Relaxed crystal structures

Sr2Ti2Sb2OF2 (I4/mmm), relaxed in r2SCAN:
{"group": "I4/mmm", "cell": {"a": 4.118, "c": 20.983}, "sites": [["Sr", "4e", 0, 0, 0.1838], ["Ti", "4c", 0, 0.5, 0], ["Sb", "4e", 0, 0, 0.4041], ["O", "2a", 0, 0, 0], ["F", "4d", 0, 0.5, 0.25]]}

SrTiO2F (Pnma), relaxed in r2SCAN:
{"group": "Pbnm", "cell": {"a": 5.644, "b": 5.601, "c": 8.09}, "sites": [["Sr", "4c", 0.9807, 0.0089, 0.25], ["Ti", "4b", 0, 0.5, 0], ["F", "4c", 0.0792, 0.4966, 0.25], ["O", "8d", 0.7338, 0.2495, 0.036]]}

Sr7Sb2O12 (R32), relaxed in r2SCAN:
{"group": "R32", "cell": {"a": 9.775, "c": 11.893}, "sites": [["Sr", "3a", 0, 0, 0], ["Sr", "9d", 0.3589, 0, 0], ["Sr", "9e", 0.6624, 0, 0.5], ["Sb", "6c", 0, 0, 0.2579], ["O", "18f", 0.1804, 0.0271, 0.8477], ["O", "18f", 0.8144, 0.9723, 0.6576]]}

Sr3SbO (Pm-3m), relaxed in r2SCAN:
{"group": "Pm-3m", "cell": {"a": 5.101}, "sites": [["Sr", "3c", 0, 0.5, 0.5], ["Sb", "1a", 0, 0, 0], ["O", "1b", 0.5, 0.5, 0.5]]}

Sr5Sb2O2 (Pnma), relaxed in r2SCAN:
{"group": "Pnma", "cell": {"a": 7.058, "b": 21.116, "c": 7.147}, "sites": [["Sb", "8d", 0.496, 0.1112, 0.0042], ["O", "4a", 0, 0, 0], ["O", "4c", 0.964, 0.25, 0.9244], ["Sr", "8d", 0.2504, 0.9967, 0.2494], ["Sr", "8d", 0.0098, 0.1423, 0.026], ["Sr", "4c", 0.627, 0.25, 0.8688]]}

Sr4Sb2O (I-42d), relaxed in revTPSS:
{"group": "I-42d", "cell": {"a": 10.686, "c": 10.026}, "sites": [["O", "4a", 0, 0, 0], ["Sb", "8d", 0.7433, 0.25, 0.125], ["Sr", "16e", 0.95, 0.1868, 0.8792]]}

Sr12O11 (P2/m), relaxed in r2SCAN:
{"group": "P2/m", "cell": {"a": 6.297, "b": 3.634, "c": 18.32, "beta": 90.3}, "sites": [["O", "1a", 0, 0, 0], ["Sr", "2m", 0.3185, 0, 0.0902], ["Sr", "2n", 0.8329, 0.5, 0.0843], ["O", "2m", 0.6631, 0, 0.1681], ["O", "2n", 0.1604, 0.5, 0.1683], ["Sr", "2m", -0.0057, 0, 0.2536], ["Sr", "2n", 0.4985, 0.5, 0.2527], ["O", "2m", 0.6644, 0, 0.3371], ["O", "2n", 0.1638, 0.5, 0.3368], ["Sr", "2m", 0.3322, 0, 0.4183], ["Sr", "2n", 0.832, 0.5, 0.4188], ["O", "1c", 0, 0, 0.5], ["O", "1h", 0.5, 0.5, 0.5]]}

Sr32O31 (P2/m), relaxed in r2SCAN:
{"group": "P2/m", "cell": {"a": 6.31, "b": 3.643, "c": 48.176, "beta": 92.63}, "sites": [["O", "1a", 0, 0, 0], ["Sr", "2m", 0.3282, 0, 0.0344], ["Sr", "2n", 0.842, 0.5, 0.032], ["O", "2m", 0.6825, 0, 0.064], ["O", "2n", 0.1793, 0.5, 0.0641], ["Sr", "2m", 0.023, 0, 0.0955], ["Sr", "2n", 0.5274, 0.5, 0.0952], ["O", "2m", 0.3695, 0, 0.126], ["O", "2n", 0.8691, 0.5, 0.1262], ["Sr", "2m", 0.7133, 0, 0.1573], ["Sr", "2n", 0.214, 0.5, 0.1572], ["O", "2m", 0.0578, 0, 0.188], ["O", "2n", 0.5577, 0.5, 0.188], ["Sr", "2m", 0.4022, 0, 0.2202], ["Sr", "2n", 0.9024, 0.5, 0.2202], ["O", "2m", 0.0799, 0, 0.2521], ["O", "2n", 0.5799, 0.5, 0.2521], ["Sr", "2m", 0.7575, 0, 0.2832], ["Sr", "2n", 0.2575, 0.5, 0.2832], ["O", "2m", 0.4349, 0, 0.3141], ["O", "2n", 0.935, 0.5, 0.3141], ["Sr", "2m", 0.1125, 0, 0.3451], ["Sr", "2n", 0.6125, 0.5, 0.3451], ["O", "2m", 0.79, 0, 0.376], ["O", "2n", 0.29, 0.5, 0.376], ["Sr", "2m", 0.4675, 0, 0.4071], ["Sr", "2n", 0.9675, 0.5, 0.4071], ["O", "2m", 0.145, 0, 0.438], ["O", "2n", 0.645, 0.5, 0.438], ["Sr", "2m", 0.8225, 0, 0.469], ["Sr", "2n", 0.3225, 0.5, 0.469], ["O", "1g", 0.5, 0, 0.5], ["O", "1f", 0, 0.5, 0.5]]}

SrO (P-3m1), relaxed in revTPSS:
{"group": "P-3m1", "cell": {"a": 3.624, "c": 21.179}, "sites": [["O", "1a", 0, 0, 0], ["Sr", "2d", "1/3", "2/3", 0.0709], ["O", "2d", "2/3", "1/3", 0.1417], ["Sr", "2c", 0, 0, 0.2125], ["O", "2d", "1/3", "2/3", 0.2833], ["Sr", "2d", "2/3", "1/3", 0.3563], ["O", "2d", "1/3", "2/3", 0.4293], ["Sr", "1b", 0, 0, 0.5]]}

SrO (P-3m1), relaxed in r2SCAN:
{"group": "P-3m1", "cell": {"a": 3.618, "c": 21.15}, "sites": [["O", "1a", 0, 0, 0], ["Sr", "2d", "1/3", "2/3", 0.0709], ["O", "2d", "2/3", "1/3", 0.1417], ["Sr", "2c", 0, 0, 0.2125], ["O", "2d", "1/3", "2/3", 0.2832], ["Sr", "2d", "2/3", "1/3", 0.3563], ["O", "2d", "1/3", "2/3", 0.4293], ["Sr", "1b", 0, 0, 0.5]]}

SrO (P-3m1), relaxed in revTPSS:
{"group": "P-3m1", "cell": {"a": 3.636, "c": 33.192}, "sites": [["Sr", "1a", 0, 0, 0], ["O", "2d", "1/3", "2/3", 0.0451], ["Sr", "2d", "2/3", "1/3", 0.0902], ["O", "2c", 0, 0, 0.1354], ["Sr", "2d", "1/3", "2/3", 0.1804], ["O", "2d", "2/3", "1/3", 0.2256], ["Sr", "2c", 0, 0, 0.2708], ["O", "2d", "1/3", "2/3", 0.3177], ["Sr", "2c", 0, 0, 0.3645], ["O", "2d", "2/3", "1/3", 0.4098], ["Sr", "2d", "1/3", "2/3", 0.4549], ["O", "1b", 0, 0, 0.5]]}

SrO (P-3m1), relaxed in r2SCAN:
{"group": "P-3m1", "cell": {"a": 3.627, "c": 30.093}, "sites": [["Sr", "1a", 0, 0, 0], ["O", "2d", "1/3", "2/3", 0.0497], ["Sr", "2d", "2/3", "1/3", 0.0994], ["O", "2c", 0, 0, 0.1491], ["Sr", "2d", "1/3", "2/3", 0.1988], ["O", "2d", "2/3", "1/3", 0.2485], ["Sr", "2c", 0, 0, 0.2982], ["O", "2d", "1/3", "2/3", 0.3478], ["Sr", "2d", "2/3", "1/3", 0.3991], ["O", "2d", "1/3", "2/3", 0.4504], ["Sr", "1b", 0, 0, 0.5]]}

SrO (P-3m1), relaxed in r2SCAN:
{"group": "P-3m1", "cell": {"a": 3.624, "c": 27.113}, "sites": [["Sr", "1a", 0, 0, 0], ["O", "2d", "1/3", "2/3", 0.0552], ["Sr", "2d", "2/3", "1/3", 0.1104], ["O", "2c", 0, 0, 0.1657], ["Sr", "2d", "1/3", "2/3", 0.2209], ["O", "2d", "2/3", "1/3", 0.276], ["Sr", "2c", 0, 0, 0.3329], ["O", "2d", "2/3", "1/3", 0.3898], ["Sr", "2d", "1/3", "2/3", 0.4449], ["O", "1b", 0, 0, 0.5]]}
